Relaxed structures from a DFT study of rutile TiO2; (100) film strained 25% of the way to the lattice of RuO2

They can include metastable forms, forms that only their symmetry keeps from distorting, and reference structures, such as a clean host or a free molecule. Many lattices were held, and may come from another functional. Learned potentials proposed many of the starting structures, and made any amorphous part.

A crystal, started in the rutile structure (TiO2), relaxed in LDA while clamped as a (100) film:
{"group": "Pnnm", "cell": {"a": 4.521, "b": 4.538, "c": 2.959}, "sites": [["O", "4g", 0.1966, 0.6948, 0], ["Ti", "2d", 0, 0.5, 0.5]]}
